Relaxed structures: P212121 Ag2GeO3(001) on P213 RuSi(110)

1 cell of Ag2GeO3(001) on 1 of RuSi(110), with [100] along [001]; the film is strained by +1.1% and −4.1% in the plane and +1.9% along its normal. The learned potential PET-MAD placed the film on the substrate, for up to three pairs of terminations. DFT then relaxed up to 6 Å on each side of the interface, with the rest of the substrate held and the rest of the film rigid, and the same atoms of each slab alone.

The interface (20 Ag, 10 Ge, 30 O, 28 Ru and 28 Si atoms), relaxed in r2SCAN+rVV10:
116
Lattice="4.7012 0 0 0 6.6485 0 0 0 64" pbc="T T F"
Si 2.843 3.233 7.282
Ru 0.525 2.634 7.805
Si 1.895 0.644 7.954
Ru 4.219 0.105 8.552
Ru 1.905 4.997 8.677
Si 4.315 4.452 9.219
Ru 2.921 2.418 9.492
Si 0.439 1.733 10.019
Si 2.789 6.608 10.468
Si 1.956 3.952 11.06
Ru 0.545 5.855 11.063
Ru 4.146 3.335 11.876
Ru 1.799 1.663 11.95
Si 4.288 1.078 12.723
Ru 2.915 5.785 12.723
Si 0.413 4.986 13.306
Si 2.763 3.324 13.801
Si 1.938 0.584 14.385
Ru 0.565 2.525 14.385
Ru 4.136 0 15.183
Ru 1.786 4.986 15.248
Ru 2.915 2.461 16.047
Si 4.288 4.403 16.047
Si 0.413 1.662 16.631
Si 2.763 0 17.125
Si 1.938 3.908 17.709
Ru 0.565 5.85 17.709
Ru 4.136 3.324 18.508
Ru 1.786 1.662 18.572
Si 4.288 1.078 19.371
Ru 2.915 5.785 19.371
Si 0.413 4.986 19.955
Si 2.763 3.324 20.449
Si 1.938 0.584 21.033
Ru 0.565 2.525 21.033
Ru 4.136 0 21.832
Ru 1.786 4.986 21.897
Ru 2.915 2.461 22.695
Si 4.288 4.403 22.695
Si 0.413 1.662 23.279
Si 2.763 0 23.774
Si 1.938 3.908 24.357
Ru 0.565 5.85 24.357
Ru 4.147 3.323 25.145
Ru 1.799 1.656 25.208
Si 4.311 1.034 26.016
Ru 2.904 5.781 26.003
Si 0.428 4.995 26.613
Si 2.766 3.269 27.055
Ru 0.57 2.474 27.647
Si 1.973 0.539 27.797
Ru 4.211 6.579 28.427
Ru 1.852 4.901 28.5
Si 4.313 4.335 29.212
Ru 2.97 2.457 29.282
Si 0.326 1.611 29.833
O 1.578 1.749 30.948
Ag 0.03 5.923 31.134
Ag 2.37 4.479 31.197
Ge 2.369 1.444 32.532
O 3.504 2.781 32.512
O 3.069 6.542 32.697
O 0.834 4.663 33.039
O 1.144 1.808 33.744
Ge 0.07 3.253 33.665
Ag 4.444 6.457 34.425
O 4.024 3.298 35.244
Ag 2.42 4.817 35.501
Ag 2.692 1.532 36.022
O 1.114 6.506 36.143
Ag 0.638 3.252 37.016
O 3.853 5.209 37.749
Ge 0.318 6.568 37.708
O 4.146 1.375 37.965
O 1.797 3.496 38.797
O 1.505 6.314 39.012
Ge 2.668 4.952 39.054
Ag 2.991 1.623 39.75
O 3.47 5.043 40.61
Ag 0.301 3.399 40.811
Ag 0.132 0.077 41.299
O 1.668 1.718 41.497
Ag 2.147 4.947 42.356
Ge 2.468 1.629 43.053
O 3.634 2.988 43.093
O 3.341 0.174 43.311
O 0.986 4.703 44.137
O 1.285 1.886 44.361
Ge 0.119 3.245 44.398
Ag 4.496 6.578 45.094
O 4.019 3.157 45.954
Ag 2.482 4.798 46.147
Ag 2.655 1.474 46.648
O 1.119 6.478 46.837
Ag 0.638 3.252 47.701
O 3.853 5.209 48.434
Ge 0.318 6.568 48.393
O 4.146 1.375 48.651
O 1.797 3.496 49.482
Ge 2.668 4.952 49.74
O 1.505 6.314 49.698
Ag 2.991 1.623 50.436
O 3.47 5.043 51.295
Ag 0.245 3.334 51.565
Ag 0.092 0.088 52.007
O 1.641 1.689 52.254
Ag 2.118 4.906 52.927
Ge 2.368 1.631 53.86
O 3.563 2.938 53.884
O 3.073 0.102 54.191
O 0.837 4.714 54.583
O 1.187 1.959 55.178
Ge 0.009 3.314 55.225
Ag 0.191 6.605 55.547
Ag 2.525 5.063 56.113
O 4.025 3.656 56.74

The strained slab of P212121 Ag2GeO3(001) alone (20 Ag, 10 Ge and 30 O atoms), relaxed in r2SCAN+rVV10:
60
Lattice="4.7012 0 0 0 6.6485 0 0 0 40.32" pbc="T T F"
O 1.709 1.272 7.227
Ag 0.305 6.385 7.823
Ag 2.649 4.871 8.264
Ge 2.45 1.533 8.733
O 3.645 2.872 8.736
O 3.259 0.111 9.344
O 0.827 4.763 9.666
Ge 0.12 3.239 10.038
O 1.332 1.946 10.089
Ag 4.566 6.596 10.983
O 4.057 3.222 11.621
Ag 2.475 4.789 11.836
Ag 2.675 1.566 12.366
O 1.215 6.489 12.634
Ag 0.648 3.253 13.444
Ge 0.328 6.569 14.136
O 3.864 5.21 14.178
O 4.156 1.375 14.394
O 1.808 3.497 15.226
O 1.515 6.315 15.441
Ge 2.679 4.953 15.483
Ag 3.001 1.624 16.179
O 3.48 5.044 17.039
Ag 0.312 3.4 17.239
Ag 0.142 0.078 17.727
O 1.678 1.718 17.926
Ag 2.157 4.947 18.785
Ge 2.478 1.63 19.482
O 3.644 2.989 19.522
O 3.351 0.175 19.74
O 0.997 4.704 20.565
O 1.295 1.886 20.79
Ge 0.13 3.246 20.827
Ag 4.506 6.579 21.522
O 4.029 3.158 22.382
Ag 2.493 4.799 22.575
Ag 2.665 1.475 23.076
O 1.129 6.479 23.266
Ag 0.648 3.253 24.13
Ge 0.328 6.569 24.822
O 3.864 5.21 24.863
O 4.156 1.375 25.079
O 1.808 3.497 25.911
O 1.515 6.315 26.126
Ge 2.679 4.953 26.168
Ag 3.001 1.624 26.864
O 3.48 5.044 27.724
Ag 0.255 3.334 27.994
Ag 0.102 0.089 28.436
O 1.651 1.69 28.683
Ag 2.128 4.907 29.355
Ge 2.378 1.631 30.289
O 3.573 2.938 30.313
O 3.083 0.102 30.619
O 0.847 4.715 31.012
O 1.197 1.96 31.606
Ge 0.019 3.314 31.654
Ag 0.202 6.606 31.976
Ag 2.535 5.064 32.542
O 4.035 3.657 33.169
